Relaxed crystal structures

Cs2CeI6 (P4/mnc), no spin, relaxed in PBE:
{"group": "P4/mnc", "cell": {"a": 8.586, "c": 12.517}, "sites": [["Cs", "4d", 0, 0.5, 0.25], ["Ce", "2a", 0, 0, 0], ["I", "4e", 0, 0, 0.2432], ["I", "8h", 0.2816, 0.2132, 0]]}

Cs8Te (Fm-3m), no spin, relaxed in PBE:
{"group": "Fm-3m", "cell": {"a": 15.563}, "sites": [["Cs", "8c", 0.25, 0.25, 0.25], ["Te", "4a", 0, 0, 0], ["Cs", "24e", 0.2393, 0, 0]]}

Cs6PtI2 (Fm-3m), relaxed in PBE:
{"group": "Fm-3m", "cell": {"a": 13.352}, "sites": [["I", "8c", 0.25, 0.25, 0.25], ["Pt", "4a", 0, 0, 0], ["Cs", "24e", 0.2457, 0, 0]]}
